Relaxed point defects in Ba3Ta2O8 (I41/a)

Each is one defect in a periodic cell, named by the atoms that it adds and removes. Nearby atoms may have rearranged, and its site needn't be the most stable one. Unless it was free, the lattice is the bulk crystal's, which may come from another functional.

One O vacancy (Ba12O31Ta8, charge +2), loosely relaxed in r2SCAN:
51
Lattice="0 0 -10.0812 -6.4093 6.4093 -5.0406 6.4093 6.4093 -5.0406" pbc="T T T"
O 0.208 12.156 -17.613
Ba 0.03 9.689 -16.349
O -2.578 9.895 -15.235
O 2.494 9.382 -15.13
O -3.768 7.312 -14.815
O 0.916 11.342 -14.375
O -0.943 7.971 -14.313
Ba 1.535 7.118 -14.203
Ta 5.361 5.839 -13.971
Ta -2.66 8.624 -13.864
Ba -3.969 4.888 -13.625
O 4.039 6.955 -12.998
O 0.219 5.658 -12.471
O 2.036 9.231 -12.473
O -2.102 10.063 -12.529
O -2.457 6.982 -12.271
O -1.818 4.086 -11.96
O 1.676 2.364 -11.863
Ba 2.659 4.83 -11.919
Ta -1.339 5.793 -11.381
Ta 3.825 8.547 -11.422
Ba -0.107 9.401 -11.172
Ba -4.885 7.119 -10.943
O 2.598 7.28 -10.421
O 0.406 11.706 -10.259
O -0.191 6.803 -10.064
O -0.384 1.197 -9.961
O -2.585 5.508 -9.738
Ba 4.806 5.734 -9.167
Ba 0.07 3.497 -9.046
Ta 1.255 7.138 -8.756
Ta -3.842 4.26 -8.716
Ba -2.515 7.938 -8.367
O -1.595 10.483 -8.412
O 1.798 8.817 -8.22
O 2.315 5.786 -7.984
O 2.029 2.779 -7.661
O -2.033 3.598 -7.68
O -0.115 7.206 -7.426
O -4.016 5.901 -7.215
Ba 3.942 7.993 -6.562
Ta 2.611 4.229 -6.316
Ta -5.327 7.044 -6.257
Ba -1.579 5.714 -5.937
O 0.916 4.866 -5.758
O -0.942 1.469 -5.748
O 3.743 5.556 -5.414
O 2.61 2.946 -4.955
O -2.518 3.433 -5.022
Ba -0.035 3.185 -3.773
O -0.207 0.733 -2.59

One O vacancy (Ba12O31Ta8, charge +1, atomic moments summing to 0.4 μB), loosely relaxed in r2SCAN:
51
Lattice="0 0 -10.0812 -6.4093 6.4093 -5.0406 6.4093 6.4093 -5.0406" pbc="T T T"
O 0.201 12.159 -17.571
Ba 0.005 9.646 -16.355
O 2.522 9.392 -15.183
O -2.564 9.85 -15.22
O -3.772 7.294 -14.78
O 0.895 11.29 -14.364
O -0.923 7.951 -14.319
Ba 1.583 7.111 -14.243
Ta 5.362 5.825 -13.948
Ta -2.638 8.587 -13.823
Ba -3.934 4.878 -13.521
O 4.051 6.954 -12.98
O -2.116 10.102 -12.554
O 0.266 5.718 -12.533
O 2.067 9.17 -12.53
O -2.407 7.015 -12.202
O -1.755 4.097 -11.974
O 1.682 2.332 -11.866
Ba 2.624 4.808 -11.875
Ta 3.808 8.548 -11.411
Ta -1.196 5.785 -11.347
Ba -0.064 9.521 -11.283
Ba -4.847 7.115 -10.922
O 2.603 7.262 -10.437
O 0.459 11.715 -10.187
O -0.326 7.23 -10.119
O -0.431 1.154 -10.007
O -2.606 5.507 -9.728
Ba 4.782 5.725 -9.202
Ba 0.039 3.354 -8.917
Ta 1.167 7.109 -8.82
Ta -3.822 4.256 -8.746
Ba -2.497 7.941 -8.421
O -1.592 10.476 -8.394
O 1.742 8.776 -8.258
O 2.31 5.808 -7.97
O 2.062 2.741 -7.61
O -2.069 3.64 -7.631
O -0.156 7.135 -7.448
O -4.033 5.874 -7.216
Ba 3.931 7.987 -6.642
Ta 2.6 4.251 -6.333
Ta -5.329 7.026 -6.259
Ba -1.615 5.712 -5.908
O -0.929 1.504 -5.758
O 0.892 4.869 -5.779
O 3.755 5.557 -5.409
O -2.558 3.417 -4.988
O 2.578 2.988 -4.939
Ba -0.018 3.194 -3.781
O -0.199 0.693 -2.61

One Ba vacancy (Ba11O32Ta8, charge -2), loosely relaxed in r2SCAN:
51
Lattice="0 0 -10.0812 -6.4093 6.4093 -5.0406 6.4093 6.4093 -5.0406" pbc="T T T"
O -1.634 10.543 -18.271
O 0.173 12.341 -17.441
Ba 0.002 9.61 -16.387
O 2.731 9.439 -15.332
O -2.729 9.787 -15.321
O -3.729 7.17 -14.778
Ba 1.768 7.136 -14.498
O -0.926 7.967 -14.51
O 0.942 11.262 -14.518
Ta -2.635 8.517 -13.883
Ta 5.319 5.851 -13.846
Ba -3.93 4.971 -13.234
O 3.971 6.942 -12.948
O 2.042 9.118 -12.724
O -2.041 10.111 -12.715
O 0.298 6.255 -12.611
O -2.342 7.094 -12.256
Ba 2.201 4.557 -12.079
O -1.514 4.311 -11.946
Ta 3.598 8.61 -11.396
Ta -0.997 6.006 -11.304
Ba 0.007 9.62 -11.345
Ba -5.059 7.434 -10.621
O 2.517 7.263 -10.438
O -3.349 9.327 -10.088
O -0.491 1.088 -10.028
O 0.504 5.322 -10.046
O -0.487 7.569 -9.983
O 0.507 11.658 -9.969
O -2.648 5.636 -9.738
Ba 4.645 5.682 -9.451
Ta -3.758 4.297 -8.852
Ba 0.01 3.214 -8.823
Ta 1.099 6.971 -8.81
Ba -2.472 7.844 -8.209
O 1.657 8.674 -8.176
O 2.439 5.86 -7.924
O 2.124 2.699 -7.613
O -2.114 3.692 -7.623
O 6.119 6.521 -7.542
O -0.175 6.874 -7.377
O -4.052 5.724 -7.225
Ba 4.231 8.247 -7.018
Ta 2.806 4.212 -6.357
Ta -5.394 6.799 -6.254
O -1.116 1.701 -5.697
O 1.105 4.717 -5.728
Ba -1.367 5.4 -5.587
O 3.889 5.555 -5.391
O -3.093 3.509 -5.072
O 1.512 2.09 -1.856

One Ba vacancy (Ba11O32Ta8, charge -1, atomic moments summing to 0.9 μB), loosely relaxed in r2SCAN:
51
Lattice="0 0 -10.0812 -6.4093 6.4093 -5.0406 6.4093 6.4093 -5.0406" pbc="T T T"
O -1.688 10.534 -18.191
O 0.149 12.346 -17.401
Ba -0.01 9.609 -16.367
O 2.831 9.449 -15.382
O -2.856 9.783 -15.35
O -3.819 7.157 -14.806
Ba 1.808 7.167 -14.55
O -1 7.981 -14.542
O 0.988 11.265 -14.53
Ta -2.708 8.54 -13.916
Ta 5.284 5.818 -13.785
Ba -3.955 4.963 -13.185
O 3.971 6.957 -12.898
O 2.072 9.13 -12.772
O -2.064 10.09 -12.756
O 0.329 6.451 -12.544
O -2.386 7.081 -12.283
Ba 2.09 4.506 -12.182
O -1.356 4.357 -11.992
Ta 3.578 8.617 -11.388
Ba 0.022 9.637 -11.397
Ta -1.025 6.098 -11.316
Ba -5.106 7.486 -10.618
O 2.522 7.296 -10.398
O -3.215 9.253 -10.169
O -0.537 1.046 -10.036
O 0.557 5.378 -10.04
O -0.454 7.585 -9.965
O 0.476 11.643 -9.91
O -2.576 5.63 -9.751
Ba 4.606 5.647 -9.491
Ba 0.002 3.234 -9.02
Ta -3.701 4.274 -8.895
Ta 1.136 6.995 -8.754
Ba -2.445 7.816 -8.191
O 1.685 8.694 -8.116
O 2.459 5.88 -7.875
O -2.05 3.673 -7.651
O 2.063 2.727 -7.648
O 6.08 6.304 -7.411
O -0.152 6.865 -7.343
O -4.031 5.717 -7.238
Ba 4.343 8.3 -7.139
Ta 2.839 4.198 -6.339
Ta -5.324 6.724 -6.215
O 1.164 4.652 -5.589
Ba -1.306 5.343 -5.551
O -1.169 1.77 -5.54
O 3.886 5.529 -5.337
O -3.223 3.578 -5.156
O 1.378 2.026 -1.921

One interstitial O atom (Ba12O33Ta8, charge -2), loosely relaxed in r2SCAN:
53
Lattice="0 0 -10.0812 -6.4093 6.4093 -5.0406 6.4093 6.4093 -5.0406" pbc="T T T"
O 0.263 12.234 -17.657
Ba 0.098 9.804 -16.477
O -2.597 9.625 -15.321
O 2.384 9.273 -15.19
O -1.831 6.769 -14.678
O -4.315 7.45 -14.739
Ba 1.045 7.011 -14.477
O 0.981 11.372 -14.489
Ta 5.304 5.803 -13.942
Ta -2.442 8.405 -13.867
Ba -3.759 5.03 -13.786
O -0.579 8.839 -13.849
O 4.003 6.825 -12.862
O 0.216 5.752 -12.497
O 2.062 9.19 -12.464
O -2.117 10.346 -12.434
O -2.247 7.016 -12.003
O -1.752 4.105 -11.791
Ba 2.486 4.857 -11.765
Ta 3.831 8.4 -11.476
Ba -0.102 9.421 -11.283
Ta -1.088 5.744 -11.107
Ba -4.703 7.08 -10.89
O 2.617 7.216 -10.423
O 0.33 11.661 -10.225
O -0.676 1.057 -10.063
O 0.487 5.284 -9.877
O -0.558 7.443 -9.833
O -2.585 5.453 -9.511
Ba 4.812 5.58 -9.222
Ba 0.322 2.997 -8.882
Ta -3.876 4.12 -8.78
Ta 1.123 7.082 -8.8
O 1.72 8.847 -8.452
O -1.629 10.475 -8.308
Ba -2.563 8.076 -8.138
O -2.04 3.232 -7.912
O 2.379 5.911 -7.866
O 2.354 2.585 -7.551
O 0.067 7.283 -7.197
O -4.158 5.812 -7.147
Ba -1.491 5.353 -6.666
Ba 3.826 7.94 -6.646
Ta 2.689 4.206 -6.295
Ta -5.431 6.985 -6.239
O 0.831 4.605 -5.966
O -0.885 1.431 -5.76
O -2.468 3.419 -5.17
O 3.585 5.576 -5.235
O 2.608 2.957 -4.858
Ba -0.117 3.189 -3.797
O -0.342 0.68 -2.642
O 1.52 2.321 -1.874

One interstitial O atom (Ba12O33Ta8, charge -1, atomic moments summing to 0.9 μB), loosely relaxed in r2SCAN:
53
Lattice="0 0 -10.0812 -6.4093 6.4093 -5.0406 6.4093 6.4093 -5.0406" pbc="T T T"
O 0.261 12.163 -17.614
Ba 0.051 9.713 -16.437
O 2.452 9.336 -15.25
O -2.692 9.747 -15.211
O -1.798 6.994 -14.747
O -4.245 7.458 -14.633
Ba 1.348 7.055 -14.381
O 0.928 11.291 -14.398
Ta 5.335 5.769 -13.928
O -0.644 8.616 -13.889
Ta -2.652 8.506 -13.798
Ba -3.751 4.988 -13.715
O 4.004 6.833 -12.919
O 0.191 5.8 -12.56
O 2.068 9.122 -12.539
O -2.173 10.165 -12.522
O -2.351 6.991 -12.052
O 1.538 2.307 -11.874
O -1.69 4.099 -11.784
Ba 2.472 4.837 -11.794
Ta 3.835 8.401 -11.471
Ba -0.074 9.489 -11.34
Ta -1.093 5.794 -11.164
Ba -4.762 7.049 -10.864
O 2.627 7.206 -10.447
O 0.411 11.654 -10.172
O -0.642 1.02 -10.079
O 0.481 5.328 -9.934
O -0.539 7.497 -9.934
O -2.59 5.481 -9.531
Ba 4.764 5.611 -9.217
Ba 0.234 3.047 -8.994
Ta -3.847 4.133 -8.789
Ta 1.115 7.079 -8.839
O 1.748 8.821 -8.432
O -1.649 10.464 -8.286
Ba -2.546 8.023 -8.216
O -2.037 3.28 -7.874
O 2.352 5.889 -7.869
O 2.144 2.646 -7.495
O -0.002 7.265 -7.302
O -4.107 5.807 -7.117
Ba 3.862 7.948 -6.696
Ba -1.447 5.353 -6.571
Ta 2.64 4.208 -6.283
Ta -5.408 6.962 -6.236
O 0.892 4.782 -5.765
O -0.903 1.402 -5.749
O 3.729 5.508 -5.332
O -2.471 3.397 -5.146
O 2.571 2.96 -4.856
Ba -0.079 3.198 -3.775
O -0.269 0.632 -2.637

One interstitial Ta atom (Ba12O32Ta9, charge +5), loosely relaxed in r2SCAN:
53
Lattice="0 0 -10.0812 -6.4093 6.4093 -5.0406 6.4093 6.4093 -5.0406" pbc="T T T"
O -1.684 10.791 -18.355
O 0.269 12.391 -17.547
Ba 0.025 9.657 -16.738
O -2.229 9.69 -15.232
O -3.605 7.192 -14.927
O 2.104 9.367 -14.84
O -0.549 7.984 -14.373
Ba 1.817 6.796 -14.267
O 0.66 11.259 -14.318
Ta -2.627 8.378 -13.882
Ta 5.4 6.087 -13.847
Ta 0.153 9.573 -13.566
Ba -3.888 4.878 -13.503
O 4.067 7.234 -13.003
O 0.24 5.603 -12.788
O -1.464 10.005 -12.703
O -2.236 6.975 -12.449
O 1.438 9.307 -12.285
O -1.774 4.109 -11.832
Ba 2.548 4.666 -11.653
Ta -0.973 5.752 -11.389
Ta 3.755 8.49 -11.299
Ba -4.724 7.233 -10.92
O 2.611 7.186 -10.499
Ba -0.506 9.663 -10.373
O -3.334 9.337 -10.234
O 0.493 5.144 -10.125
O -0.556 7.271 -10.099
O 0.515 11.895 -10.079
O -0.481 1.302 -10.043
O -2.755 5.599 -9.802
Ba 4.652 5.854 -9.293
Ta 1.021 6.865 -8.926
Ta -3.706 4.495 -8.679
Ba -0.003 3.27 -8.594
O 1.53 8.647 -8.508
Ba -2.576 7.916 -8.22
O 2.345 5.72 -7.969
O 2.417 2.828 -7.804
O -2.381 3.629 -7.623
O -0.191 6.903 -7.479
O -4.141 5.872 -7.355
Ba 3.769 8.134 -6.595
Ta 2.734 4.332 -6.4
Ta -5.502 7.03 -6.287
O -0.95 1.557 -5.766
Ba -1.457 5.635 -5.772
O 1.042 4.643 -5.733
O 3.875 5.604 -5.527
O -2.563 3.407 -4.937
Ba -0.077 3.125 -3.691
O -0.37 0.679 -2.585
O 1.656 2.26 -1.816

One interstitial Ta atom (Ba12O32Ta9, charge +4, atomic moments summing to 0.8 μB), loosely relaxed in r2SCAN:
53
Lattice="0 0 -10.0812 -6.4093 6.4093 -5.0406 6.4093 6.4093 -5.0406" pbc="T T T"
O -1.656 10.753 -18.404
O 0.238 12.388 -17.525
Ba 0.027 9.646 -16.692
O -2.254 9.671 -15.243
O -3.628 7.205 -14.898
O 2.121 9.408 -14.917
Ba 1.786 6.825 -14.288
O -0.623 7.93 -14.257
O 0.68 11.33 -14.215
Ta 5.391 6.064 -13.862
Ta -2.635 8.392 -13.846
Ta 0.103 9.594 -13.573
Ba -3.915 4.884 -13.459
O 4.049 7.212 -13.025
O 0.225 5.609 -12.776
O -1.613 10.054 -12.726
O -2.294 6.94 -12.398
O 1.627 9.285 -12.407
O -1.76 4.093 -11.846
Ba 2.551 4.681 -11.675
Ta -0.995 5.75 -11.373
Ta 3.686 8.537 -11.341
Ba -4.756 7.244 -10.882
O 2.582 7.195 -10.517
Ba -0.371 9.644 -10.502
O -3.277 9.322 -10.233
O -0.468 1.297 -10.052
O 0.491 5.14 -10.123
O -0.558 7.268 -10.073
O 0.526 11.905 -10.071
O -2.773 5.582 -9.802
Ba 4.663 5.88 -9.329
Ta 1.038 6.849 -8.913
Ta -3.728 4.461 -8.66
Ba 0.001 3.259 -8.582
O 1.562 8.616 -8.467
Ba -2.535 7.912 -8.243
O 2.367 5.702 -7.988
O 2.36 2.776 -7.765
O -2.31 3.688 -7.615
O -0.17 6.877 -7.458
O -4.098 5.89 -7.308
Ba 3.777 8.12 -6.583
Ta 2.791 4.299 -6.408
Ta -5.47 7.038 -6.298
O -1.001 1.611 -5.801
Ba -1.487 5.631 -5.777
O 1.087 4.63 -5.732
O 3.887 5.611 -5.516
O -2.635 3.42 -4.943
Ba -0.089 3.131 -3.707
O -0.354 0.694 -2.593
O 1.668 2.276 -1.84

O in place of one Ba atom (Ba11O33Ta8, charge +2, atomic moments summing to 1.7 μB), loosely relaxed in r2SCAN:
52
Lattice="0 0 -10.0812 -6.4093 6.4093 -5.0406 6.4093 6.4093 -5.0406" pbc="T T T"
O -1.432 10.673 -18.438
O -0.122 12.365 -16.989
Ba -0.108 9.428 -16.387
O 2.564 9.309 -15.244
O -2.48 9.834 -15.043
O -3.709 7.266 -14.66
O -0.878 7.813 -14.453
Ba 1.615 7.007 -14.38
O 0.88 11.116 -14.344
Ta 5.211 5.977 -14.194
Ta -2.5 8.466 -13.733
Ba -3.981 5.144 -12.904
O 4.132 7.068 -12.948
O 0.356 5.683 -12.707
O 2.037 8.981 -12.537
O -1.938 10.081 -12.406
O -2.182 7.033 -12.184
O -1.657 4.163 -11.982
Ba 2.657 4.746 -11.755
Ta 3.602 8.472 -11.514
Ta -0.917 5.783 -11.349
Ba 0.184 9.762 -11.085
O 2.651 7.16 -10.463
O -0.422 7.503 -10.155
O 0.529 5.253 -10.052
O -0.434 1.248 -10.047
O -2.601 5.41 -9.78
O 0.599 11.893 -9.815
Ba 4.96 5.679 -9.182
Ta -3.779 4.22 -8.862
Ta 0.979 6.96 -8.873
Ba -2.741 7.859 -8.934
Ba 0.038 3.257 -8.661
O 1.552 8.676 -8.347
O 2.37 5.784 -7.862
O -2.196 3.641 -7.603
O 2.226 2.732 -7.52
O -0.316 6.885 -7.518
O -4.114 5.752 -7.146
Ba 3.894 8.141 -6.933
O 0.275 0.833 -6.653
Ta 2.753 4.29 -6.577
Ta -5.242 7.045 -6.216
O -0.649 1.524 -5.883
O 0.873 4.755 -5.923
Ba -1.794 5.595 -5.82
O 3.97 5.744 -5.522
O -2.411 3.117 -4.95
O 2.478 3.633 -4.78
Ba 0.089 3.146 -3.749
O -0.145 0.675 -2.524
O 1.887 2.237 -1.833

O in place of one Ba atom (Ba11O33Ta8, charge +4, atomic moments summing to 1.7 μB), loosely relaxed in r2SCAN:
52
Lattice="0 0 -10.0812 -6.4093 6.4093 -5.0406 6.4093 6.4093 -5.0406" pbc="T T T"
O -0.183 12.297 -17.027
Ba -0.31 9.294 -16.55
O 2.367 9.526 -15.266
O -2.642 9.84 -14.917
O -3.77 7.269 -14.605
O -0.965 7.786 -14.473
O 0.936 11.002 -14.508
Ba 1.547 7.096 -14.342
Ta 5.23 5.977 -14.202
Ta -2.544 8.417 -13.69
O 4.169 7.074 -12.966
Ba -4.013 5.076 -12.859
O 0.331 5.701 -12.673
O 2.112 8.995 -12.526
O -1.803 10.177 -12.374
O -2.201 7.024 -12.108
O -1.676 4.156 -11.913
Ba 2.61 4.7 -11.766
Ta 3.641 8.433 -11.518
Ta -0.914 5.765 -11.292
Ba 0.291 9.688 -10.992
O 2.698 7.139 -10.475
O -0.389 1.28 -10.091
O 0.544 5.227 -10.028
O -0.493 7.468 -10.038
O 0.589 11.891 -9.815
O -2.543 5.464 -9.677
Ba -3.027 7.982 -9.484
Ba 5.014 5.658 -9.271
Ta 0.982 6.926 -8.879
Ta -3.653 4.302 -8.709
Ba 0.238 3.192 -8.58
O -1.565 10.646 -8.526
O 1.535 8.67 -8.399
O 2.479 5.719 -7.967
O -2.09 3.607 -7.679
O -0.069 6.738 -7.366
O 2.369 2.713 -7.187
O -4.237 5.58 -7.207
Ba 3.82 8.183 -6.849
O 0.291 0.738 -6.694
Ta 2.966 4.452 -6.644
Ta -5.298 7.037 -6.26
O -0.57 1.488 -5.922
Ba -1.824 5.639 -5.877
O 1.107 4.715 -5.647
O 3.976 5.86 -5.561
O -2.364 3.138 -5.004
O 2.162 4.142 -4.748
Ba -0.029 3.156 -3.678
O -0.204 0.674 -2.549
O 1.977 2.106 -1.958

O in place of one Ba atom (Ba11O33Ta8, charge -2), loosely relaxed in r2SCAN:
52
Lattice="0 0 -10.0812 -6.4093 6.4093 -5.0406 6.4093 6.4093 -5.0406" pbc="T T T"
O -1.665 10.531 -18.192
O 0.163 12.334 -17.398
Ba 0.032 9.605 -16.393
O 2.789 9.436 -15.395
O -2.823 9.772 -15.32
O -3.738 7.126 -14.779
Ba 1.771 7.109 -14.565
O 1.005 11.266 -14.565
O -0.948 7.955 -14.548
Ta -2.649 8.492 -13.904
Ta 5.315 5.821 -13.805
Ba -3.866 4.9 -13.225
O 3.946 6.922 -12.942
O 2.044 9.082 -12.844
O -2.034 10.073 -12.729
O 0.311 6.384 -12.504
O -2.341 7.102 -12.24
Ba 2.091 4.505 -12.135
O -1.403 4.309 -11.79
Ta 3.541 8.565 -11.444
Ba 0.089 9.7 -11.415
Ta -0.969 6.225 -11.187
Ba -5.119 7.454 -10.578
O 2.534 7.21 -10.429
O -3.325 9.258 -10.061
O -0.49 1.043 -10.003
O 0.512 5.385 -9.975
O -0.47 7.677 -9.956
O 0.519 11.626 -9.892
O -2.538 5.621 -9.76
Ba 4.649 5.635 -9.484
Ba 0.04 3.194 -8.859
Ta -3.701 4.265 -8.901
Ta 1.173 6.95 -8.751
Ba -2.474 7.824 -8.12
O 1.722 8.661 -8.134
O 2.512 5.876 -7.883
O -2.1 3.647 -7.683
O 2.128 2.662 -7.599
O 6.114 6.339 -7.471
O -0.136 6.861 -7.363
O -4.036 5.699 -7.249
Ba 4.317 8.197 -7.05
Ta 2.858 4.148 -6.328
Ta -5.382 6.725 -6.221
O -1.173 1.779 -5.657
O 1.155 4.68 -5.741
Ba -1.352 5.258 -5.59
O -3.361 3.519 -5.271
O 3.918 5.482 -5.349
O -1.212 3.998 -3.164
O 1.442 2.028 -1.852

O in place of one Ba atom (Ba11O33Ta8, charge -4), loosely relaxed in r2SCAN:
52
Lattice="0 0 -10.0812 -6.4093 6.4093 -5.0406 6.4093 6.4093 -5.0406" pbc="T T T"
O -1.615 10.51 -18.244
O 0.056 12.419 -17.342
Ba 0 9.627 -16.391
O 2.759 9.489 -15.361
O -2.744 9.77 -15.392
O -3.715 7.152 -14.711
Ba 1.881 7.175 -14.657
O -0.902 7.948 -14.61
O 0.85 11.244 -14.547
Ta -2.59 8.525 -13.941
Ta 5.27 5.84 -13.789
Ba -4.025 5.247 -13.031
O 3.851 6.883 -13.011
O 1.934 9.081 -12.76
O -1.969 10.133 -12.796
O 0.346 6.258 -12.66
Ba 1.999 4.266 -12.513
O -2.17 7.28 -12.264
O -1.741 4.569 -11.924
Ta 3.435 8.701 -11.398
Ta -0.92 6.111 -11.307
Ba -0.029 9.649 -11.278
O 2.459 7.314 -10.396
O 0.457 5.275 -10.052
O -0.489 1.122 -10.006
O -3.273 9.258 -10.047
O -0.466 7.585 -9.903
O 0.502 11.657 -9.868
O -2.77 5.72 -9.679
Ba 4.517 5.668 -9.607
Ta -3.828 4.327 -8.876
Ba -0.029 3.212 -8.658
Ta 1.116 6.907 -8.747
O 1.64 8.598 -8.062
O 2.488 5.787 -7.976
Ba -2.391 7.632 -8.017
O 2.182 2.691 -7.615
O -2.243 3.748 -7.63
O 6.05 6.557 -7.565
O -0.124 6.669 -7.327
O -4.246 5.567 -7.195
Ta 2.917 4.116 -6.363
Ta -5.48 6.735 -6.227
O -1.248 1.763 -5.936
O 1.289 4.766 -5.75
O 4.014 5.447 -5.4
Ba 1.025 1.306 -4.961
O -3.212 3.537 -4.999
Ba -1.084 5.072 -4.995
O -0.047 3.18 -3.662
Ba -2.014 2.139 -2.323
O 1.713 1.871 -1.842

O in place of one Ba atom (Ba11O33Ta8, charge +3, atomic moments summing to 2.6 μB), loosely relaxed in r2SCAN:
52
Lattice="0 0 -10.0812 -6.4093 6.4093 -5.0406 6.4093 6.4093 -5.0406" pbc="T T T"
O -0.086 12.326 -16.978
Ba -0.212 9.398 -16.459
O 2.354 9.548 -15.234
O -2.574 9.821 -15.037
O -3.738 7.251 -14.674
Ba 1.593 7.089 -14.36
O -0.919 7.837 -14.44
Ta 5.215 5.958 -14.211
O 0.852 10.922 -14.228
Ta -2.551 8.463 -13.72
Ba -3.972 5.074 -12.962
O 4.18 7.073 -12.964
O 0.337 5.697 -12.754
O 2.124 8.968 -12.494
O -1.976 10.092 -12.406
O -2.205 7.013 -12.173
O -1.634 4.151 -11.921
Ba 2.634 4.726 -11.819
Ta 3.647 8.424 -11.476
Ta -0.897 5.798 -11.364
Ba 0.18 9.761 -11.177
O 2.733 7.113 -10.443
O -0.387 7.521 -10.187
O -0.411 1.258 -10.091
O 0.565 5.277 -10.08
O 0.589 11.875 -9.862
O -2.53 5.442 -9.703
Ba 4.868 5.646 -9.18
Ba -2.72 7.929 -9.021
Ta 0.986 6.963 -8.878
Ba 0.117 3.261 -8.703
Ta -3.63 4.319 -8.687
O -1.448 10.664 -8.402
O 1.589 8.664 -8.339
O 2.358 5.785 -7.858
O -2.113 3.628 -7.632
O -0.331 6.909 -7.544
O 2.211 2.715 -7.443
O -4.116 5.691 -7.237
Ba 3.865 8.178 -6.835
O 0.311 0.78 -6.624
Ta 2.728 4.311 -6.546
Ta -5.285 7.042 -6.227
O -0.61 1.464 -5.857
O 0.861 4.799 -5.904
Ba -1.755 5.632 -5.808
O 3.957 5.776 -5.529
O -2.389 3.137 -4.965
O 2.458 3.707 -4.729
Ba 0.071 3.133 -3.761
O -0.167 0.62 -2.547
O 1.88 2.194 -1.868

O in place of one Ba atom (Ba11O33Ta8, charge +1, atomic moments summing to 0.9 μB), loosely relaxed in r2SCAN:
52
Lattice="0 0 -10.0812 -6.4093 6.4093 -5.0406 6.4093 6.4093 -5.0406" pbc="T T T"
O -0.248 12.272 -17.143
Ba -0.089 9.439 -16.412
O 2.571 9.323 -15.252
O -2.461 9.859 -15.059
O -3.707 7.32 -14.634
O -0.86 7.836 -14.455
Ba 1.63 7.02 -14.368
O 0.878 11.076 -14.279
Ta 5.238 5.948 -14.108
Ta -2.468 8.515 -13.724
O 4.023 7.046 -13.001
Ba -4.045 5.298 -12.786
O 0.361 5.653 -12.714
O 2.055 9 -12.546
O -1.897 10.117 -12.424
O -2.139 7.049 -12.189
O -1.688 4.171 -12.012
Ba 2.649 4.74 -11.773
Ta 3.627 8.464 -11.5
Ta -0.912 5.761 -11.349
Ba 0.208 9.765 -11.07
O 2.63 7.16 -10.462
O -0.409 7.485 -10.16
O -0.447 1.23 -10.034
O 0.518 5.216 -10.04
O -2.611 5.419 -9.791
O 0.631 11.899 -9.801
Ba 5.011 5.714 -9.248
Ta 0.989 6.945 -8.875
Ba -2.724 7.852 -8.904
Ta -3.767 4.208 -8.843
Ba 0.07 3.199 -8.589
O -1.466 10.57 -8.472
O 1.553 8.657 -8.336
O 2.391 5.797 -7.869
O -2.184 3.658 -7.591
O 2.289 2.754 -7.478
O -0.32 6.87 -7.519
O -4.09 5.791 -7.127
Ba 3.896 8.133 -6.917
O 0.199 0.814 -6.785
Ta 2.798 4.348 -6.545
Ta -5.253 7.052 -6.194
O -0.754 1.506 -5.937
O 0.913 4.746 -5.921
Ba -1.802 5.605 -5.781
O 3.97 5.74 -5.5
O -2.441 3.125 -4.936
O 2.486 3.639 -4.752
Ba 0.086 3.098 -3.801
O -0.146 0.667 -2.516
O 1.861 2.254 -1.82

O in place of one Ba atom (Ba11O33Ta8, charge -1, atomic moments summing to 0.9 μB), loosely relaxed in r2SCAN:
52
Lattice="0 0 -10.0812 -6.4093 6.4093 -5.0406 6.4093 6.4093 -5.0406" pbc="T T T"
O -1.664 10.551 -18.192
O 0.161 12.346 -17.391
Ba 0.042 9.597 -16.393
O 2.809 9.431 -15.388
O -2.811 9.767 -15.335
O -3.741 7.141 -14.817
O 1.017 11.257 -14.565
Ba 1.712 7.108 -14.495
O -0.952 7.964 -14.53
Ta -2.666 8.51 -13.912
Ta 5.318 5.843 -13.798
Ba -3.951 4.935 -13.23
O 3.953 6.944 -12.938
O 2.046 9.104 -12.829
O -2.053 10.092 -12.752
O 0.251 6.312 -12.512
O -2.378 7.033 -12.254
Ba 2.121 4.534 -12.097
O -1.227 4.138 -11.804
Ba 0.073 9.786 -11.473
Ta 3.554 8.584 -11.427
Ta -0.988 6.286 -11.128
Ba -5.118 7.474 -10.551
O 2.51 7.225 -10.44
O -3.283 9.273 -10.09
O -0.469 1.054 -10.007
O 0.465 5.384 -9.977
O -0.467 7.743 -10.014
O 0.525 11.638 -9.89
O -2.499 5.595 -9.811
Ba 4.676 5.64 -9.528
Ta -3.688 4.256 -8.899
Ba 0.04 3.196 -8.839
Ta 1.181 6.958 -8.765
Ba -2.491 7.882 -8.132
O 1.729 8.651 -8.123
O 2.499 5.878 -7.899
O -2.095 3.66 -7.67
O 2.131 2.657 -7.598
O 6.131 6.292 -7.461
O -0.168 6.877 -7.414
O -4 5.72 -7.268
Ba 4.218 7.975 -6.934
Ta 2.847 4.161 -6.336
Ta -5.359 6.745 -6.235
O 1.142 4.674 -5.726
O -1.177 1.763 -5.644
Ba -1.381 5.317 -5.633
O 3.904 5.525 -5.369
O -3.297 3.537 -5.222
O -1.179 3.872 -3.045
O 1.432 2.036 -1.912
